Relaxed structures from a DFT study of Mo on Ag's site in Ag (Fm-3m)

They can include metastable forms and reference structures, such as a clean host or a free molecule. Learned potentials proposed many of the starting structures, and made any amorphous part.

A periodic cell (Ag215Mo, net moment 3.8 μB), relaxed in r2SCAN:
216
Lattice="0 12.314 12.314 12.314 0 12.314 12.314 12.314 0" pbc="T T T"
Mo 0 0 0
Ag 2.061 2.061 0
Ag 4.109 4.109 0
Ag 6.157 6.157 0
Ag 8.205 8.205 0
Ag 10.253 10.253 0
Ag 2.061 0 2.061
Ag 0 2.061 2.061
Ag 4.109 2.056 2.056
Ag 2.056 4.109 2.056
Ag 6.159 4.105 2.053
Ag 4.105 6.159 2.053
Ag 8.209 6.155 2.053
Ag 6.155 8.209 2.053
Ag 10.258 8.205 2.056
Ag 8.205 10.258 2.056
Ag 12.314 10.253 2.061
Ag 10.253 12.314 2.061
Ag 4.109 0 4.109
Ag 2.056 2.056 4.109
Ag 6.159 2.053 4.105
Ag 0 4.109 4.109
Ag 4.106 4.106 4.106
Ag 8.21 4.104 4.104
Ag 2.053 6.159 4.105
Ag 6.157 6.157 4.105
Ag 10.261 6.155 4.105
Ag 4.104 8.21 4.104
Ag 8.208 8.208 4.106
Ag 12.314 8.205 4.109
Ag 6.155 10.261 4.105
Ag 10.258 10.258 4.109
Ag 14.37 10.258 4.109
Ag 8.205 12.314 4.109
Ag 12.314 12.314 4.104
Ag 10.258 14.37 4.109
Ag 6.157 0 6.157
Ag 4.105 2.053 6.159
Ag 8.209 2.053 6.155
Ag 2.053 4.105 6.159
Ag 6.157 4.105 6.157
Ag 10.261 4.105 6.155
Ag 0 6.157 6.157
Ag 4.105 6.157 6.157
Ag 8.209 6.157 6.157
Ag 12.314 6.157 6.157
Ag 2.053 8.209 6.155
Ag 6.157 8.209 6.157
Ag 10.261 8.209 6.159
Ag 14.367 8.209 6.159
Ag 4.105 10.261 6.155
Ag 8.209 10.261 6.159
Ag 12.314 10.262 6.157
Ag 16.419 10.261 6.159
Ag 6.157 12.314 6.157
Ag 10.262 12.314 6.157
Ag 14.366 12.314 6.157
Ag 8.209 14.367 6.159
Ag 12.314 14.366 6.157
Ag 10.261 16.419 6.159
Ag 8.205 0 8.205
Ag 6.155 2.053 8.209
Ag 10.258 2.056 8.205
Ag 4.104 4.104 8.21
Ag 8.208 4.106 8.208
Ag 12.314 4.109 8.205
Ag 2.053 6.155 8.209
Ag 6.157 6.157 8.209
Ag 10.261 6.159 8.209
Ag 14.367 6.159 8.209
Ag 0 8.205 8.205
Ag 4.106 8.208 8.208
Ag 8.21 8.21 8.21
Ag 12.314 8.21 8.21
Ag 16.418 8.21 8.21
Ag 2.056 10.258 8.205
Ag 6.159 10.261 8.209
Ag 10.263 10.263 8.21
Ag 14.365 10.263 8.21
Ag 18.469 10.261 8.209
Ag 4.109 12.314 8.205
Ag 8.21 12.314 8.21
Ag 12.314 12.314 8.209
Ag 16.418 12.314 8.21
Ag 6.159 14.367 8.209
Ag 10.263 14.365 8.21
Ag 14.365 14.365 8.21
Ag 8.21 16.418 8.21
Ag 12.314 16.418 8.21
Ag 10.261 18.469 8.209
Ag 10.253 0 10.253
Ag 8.205 2.056 10.258
Ag 12.314 2.061 10.253
Ag 6.155 4.105 10.261
Ag 10.258 4.109 10.258
Ag 14.37 4.109 10.258
Ag 4.105 6.155 10.261
Ag 8.209 6.159 10.261
Ag 12.314 6.157 10.262
Ag 16.419 6.159 10.261
Ag 2.056 8.205 10.258
Ag 6.159 8.209 10.261
Ag 10.263 8.21 10.263
Ag 14.365 8.21 10.263
Ag 18.469 8.209 10.261
Ag 0 10.253 10.253
Ag 4.109 10.258 10.258
Ag 8.21 10.263 10.263
Ag 12.314 10.262 10.262
Ag 16.418 10.263 10.263
Ag 20.519 10.258 10.258
Ag 2.061 12.314 10.253
Ag 6.157 12.314 10.262
Ag 10.262 12.314 10.262
Ag 14.366 12.314 10.262
Ag 18.471 12.314 10.262
Ag 4.109 14.37 10.258
Ag 8.21 14.365 10.263
Ag 12.314 14.366 10.262
Ag 16.418 14.365 10.263
Ag 6.159 16.419 10.261
Ag 10.263 16.418 10.263
Ag 14.365 16.418 10.263
Ag 8.209 18.469 10.261
Ag 12.314 18.471 10.262
Ag 10.258 20.519 10.258
Ag 10.253 2.061 12.314
Ag 8.205 4.109 12.314
Ag 12.314 4.104 12.314
Ag 6.157 6.157 12.314
Ag 10.262 6.157 12.314
Ag 14.366 6.157 12.314
Ag 4.109 8.205 12.314
Ag 8.21 8.21 12.314
Ag 12.314 8.209 12.314
Ag 16.418 8.21 12.314
Ag 2.061 10.253 12.314
Ag 6.157 10.262 12.314
Ag 10.262 10.262 12.314
Ag 14.366 10.262 12.314
Ag 18.471 10.262 12.314
Ag 4.104 12.314 12.314
Ag 8.209 12.314 12.314
Ag 12.314 12.314 12.314
Ag 16.419 12.314 12.314
Ag 20.524 12.314 12.314
Ag 6.157 14.366 12.314
Ag 10.262 14.366 12.314
Ag 14.366 14.366 12.314
Ag 18.471 14.366 12.314
Ag 8.21 16.418 12.314
Ag 12.314 16.419 12.314
Ag 16.418 16.418 12.314
Ag 10.262 18.471 12.314
Ag 14.366 18.471 12.314
Ag 12.314 20.524 12.314
Ag 10.258 4.109 14.37
Ag 8.209 6.159 14.367
Ag 12.314 6.157 14.366
Ag 6.159 8.209 14.367
Ag 10.263 8.21 14.365
Ag 14.365 8.21 14.365
Ag 4.109 10.258 14.37
Ag 8.21 10.263 14.365
Ag 12.314 10.262 14.366
Ag 16.418 10.263 14.365
Ag 6.157 12.314 14.366
Ag 10.262 12.314 14.366
Ag 14.366 12.314 14.366
Ag 18.471 12.314 14.366
Ag 8.21 14.365 14.365
Ag 12.314 14.366 14.366
Ag 16.418 14.365 14.365
Ag 20.519 14.37 14.37
Ag 10.263 16.418 14.365
Ag 14.365 16.418 14.365
Ag 18.469 16.419 14.367
Ag 12.314 18.471 14.366
Ag 16.419 18.469 14.367
Ag 14.37 20.519 14.37
Ag 10.261 6.159 16.419
Ag 8.21 8.21 16.418
Ag 12.314 8.21 16.418
Ag 6.159 10.261 16.419
Ag 10.263 10.263 16.418
Ag 14.365 10.263 16.418
Ag 8.21 12.314 16.418
Ag 12.314 12.314 16.419
Ag 16.418 12.314 16.418
Ag 10.263 14.365 16.418
Ag 14.365 14.365 16.418
Ag 18.469 14.367 16.419
Ag 12.314 16.418 16.418
Ag 16.418 16.418 16.418
Ag 20.522 16.42 16.42
Ag 14.367 18.469 16.419
Ag 18.471 18.471 16.419
Ag 16.42 20.522 16.42
Ag 10.261 8.209 18.469
Ag 8.209 10.261 18.469
Ag 12.314 10.262 18.471
Ag 10.262 12.314 18.471
Ag 14.366 12.314 18.471
Ag 12.314 14.366 18.471
Ag 16.419 14.367 18.469
Ag 14.367 16.419 18.469
Ag 18.471 16.419 18.471
Ag 16.419 18.471 18.471
Ag 20.523 18.471 18.471
Ag 18.471 20.523 18.471
Ag 10.258 10.258 20.519
Ag 12.314 12.314 20.524
Ag 14.37 14.37 20.519
Ag 16.42 16.42 20.522
Ag 18.471 18.471 20.523
Ag 20.522 20.522 20.522
